Relaxed surfaces of Sr2Ru2O9 (P-1)

Miller indices refer to the conventional cell with roughly a = 5.4 Å, b = 5.4 Å, c = 14.4 Å, alpha = 99.1°, beta = 92.2°, gamma = 90.0°. A slab's termination, or an adsorbate's site, needn't be the most stable one. Unless it was free, the lattice is the bulk crystal's, which may come from another functional.

A (001) slab (18 O, 4 Ru and 4 Sr atoms, net moment 1.9 μB), relaxed in r2SCAN with the first 10 atoms held:
26
Lattice="5.2888 0 0 -0.1067 5.4943 0 0 0 27.9277" pbc="T T F"
Sr 0.351 3.501 11.642
Ru 3.042 0.755 11.658
O 2.286 2.062 12.596
O 3.703 4.958 12.602
O 4.931 2.05 13.68
O 1.058 4.943 13.688
Ru 0.411 0.76 14.623
Sr 2.994 3.509 14.639
O 1.683 1.494 15.616
O 4.37 5.469 15.64
O 3.808 2.299 7.702
O 2.179 4.726 7.707
Sr 0.395 0.757 8.684
Ru 2.99 3.507 8.678
O 1.695 2.687 9.606
O 4.273 4.33 9.62
O 4.295 1.534 10.667
O 1.672 5.482 10.674
O 4.374 2.675 16.647
O 1.675 4.296 16.697
Sr 3.071 0.753 17.619
Ru 0.359 3.491 17.605
O 1.152 2.258 18.569
O 4.831 4.691 18.587
O 3.759 1.723 20.412
O 3.038 0.799 20.726

A (101) slab (54 O, 12 Ru and 12 Sr atoms, net moment 3 μB), relaxed in r2SCAN with the first 42 atoms held:
78
Lattice="5.2888 0 0 -1.9425 15.4118 0 0 0 32.4171" pbc="T T F"
O 2.499 1.57 12.343
O 0.618 11.424 12.594
O -0.145 2.53 12.846
O -0.188 8.083 12.76
Ru 3.256 0.141 13.08
O 0.045 14.331 13.287
Ru 0.572 6.663 13.388
O 4.586 5.452 13.597
O 2.642 12.878 13.904
Ru 1.366 11.67 14.125
O 1.897 4.002 14.221
Ru 0.624 2.785 14.424
O 4.023 0.395 14.659
O 2.121 10.251 14.762
O 1.306 6.89 14.93
O 1.378 1.355 15.166
O 0.047 12.087 15.235
Sr -1.271 14.289 15.521
O 4.69 3.334 15.585
O 3.945 7.982 15.585
Sr 3.32 5.549 15.844
Sr -1.268 10.293 16.555
O 3.385 7.87 16.787
O 2.648 12.509 16.816
Sr 3.314 1.55 16.876
O 2.005 3.761 17.177
O 0.663 14.485 17.237
O 0.725 8.926 17.488
O 5.251 0.033 17.74
O -0.081 5.586 17.654
Ru 1.42 13.055 17.974
O 0.152 11.833 18.18
Ru 0.678 4.166 18.282
O 4.693 2.954 18.491
O 2.748 10.381 18.798
Ru 1.472 9.172 19.019
O 2.003 1.505 19.115
Ru 0.731 0.287 19.317
O 2.187 13.309 19.553
O 2.227 7.753 19.656
O 1.413 4.392 19.823
O -0.458 14.27 20.06
O 0.656 14.339 7.563
O -0.046 4.814 8.055
Ru 1.249 14.525 9.133
O 3.92 0.71 9.327
O 1.673 6.643 9.473
Ru 0.593 5.268 9.558
O 2.315 13.27 9.67
O -0.168 14.584 10.236
O 1.277 3.804 10.386
O 3.86 10.363 10.545
O 4.505 5.737 10.634
Sr 0.622 1.343 10.691
Sr 3.276 7.916 10.968
Sr -1.38 12.757 11.616
O 3.125 10.324 11.662
O 2.575 15.023 11.96
Sr 3.186 4.081 12.062
O 1.909 6.256 12.28
O 0.142 9.589 20.133
Sr -1.143 11.76 20.335
O 4.762 0.819 20.441
O 4.205 5.526 20.745
Sr 3.428 3.084 20.785
Sr 4.057 7.932 21.442
Sr 1.422 14.5 21.707
O 2.826 10.11 21.768
O 3.457 5.484 21.852
O 0.763 12.041 22.015
O 2.213 1.259 22.166
O -0.272 2.573 22.733
Ru 1.45 10.58 22.844
O 0.37 9.205 22.939
O -1.877 15.135 23.075
Ru 0.796 1.319 23.268
O 2.093 11.04 24.343
O 1.39 1.504 24.837

A (1-11) slab (54 O, 12 Ru and 12 Sr atoms, net moment 3 μB), relaxed in r2SCAN with the first 32 atoms held:
78
Lattice="7.7005 0 0 1.341 14.1723 0 0 0 27.6625" pbc="T T F"
O 4.204 1.958 11.427
Ru 1.882 4.007 11.521
Sr 5.738 3.993 11.513
O 3.444 7.983 12.05
O 3.766 14.028 12.012
O 3.341 4.832 12.102
O 1.414 12.229 12.159
Sr 7.693 0.524 12.602
Ru 3.842 0.657 12.573
O 6.577 13.808 12.632
O 1.521 2.69 12.652
O 8.103 7.729 12.943
Ru 5.782 9.762 13.029
Sr 1.93 9.901 12.989
O 4.39 10.786 12.98
O 1.821 12.368 13.419
O 6.178 2.442 13.545
O 6.276 5.588 13.495
O 7.203 10.546 13.608
Sr 3.878 6.427 14.082
Ru 7.735 6.414 14.073
O 3.488 1.132 14.244
O 1.498 5.413 14.21
O 5.415 8.455 14.165
O 4.414 4.071 15.046
O 2.435 8.363 15.01
O 0.498 1.02 15.082
Sr 2.032 3.055 15.169
Ru 5.877 3.069 15.177
O 7.438 7.045 15.705
O 7.336 3.894 15.757
O 5.409 11.291 15.814
O 0.722 1.634 8.124
O 5.475 1.529 8.23
O 8.212 8.69 8.276
O 4.675 13.076 8.491
O 2.485 10.903 8.612
Ru 6.958 2.201 8.868
Sr 3.139 1.351 8.99
O 6.701 3.922 8.993
Ru 0.984 10.173 9.073
O 7.289 11.211 9.1
O 4.145 8.532 9.318
Sr 4.873 10.844 9.631
O 5.075 13.292 9.751
O 2.147 3.347 9.931
O 2.381 6.43 9.89
Sr 7.692 7.264 10.41
Ru 3.8 7.256 10.461
O 6.998 1.814 10.607
O 5.312 6.312 10.553
O 1.221 9.46 10.69
O 6.079 9.276 11.351
O 8.11 5.006 11.472
O 7.779 13.174 15.957
Sr 5.314 13.769 16.171
O 5.491 1.802 16.372
Ru 1.519 14.027 16.39
O 8.304 9.873 16.497
O 2.909 13.001 16.459
Sr 5.791 8.952 16.564
O 4.448 6.76 16.723
Ru 1.987 8.845 16.662
O 2.617 4.744 16.992
O 5.682 11.43 17.111
O 2.622 1.611 17.191
O 3.382 9.654 17.275
Sr 8.075 5.495 17.588
O 1.507 7.652 17.835
Ru 4.062 5.388 17.874
O 7.581 0.605 17.951
O 5.772 4.756 17.987
Sr 6.113 2.471 18.689
Ru 2.296 2.382 18.776
O 0.765 3.332 18.868
O 3.778 3.399 19.03
O 3.606 6.212 19.289
O 2.418 1.193 19.997
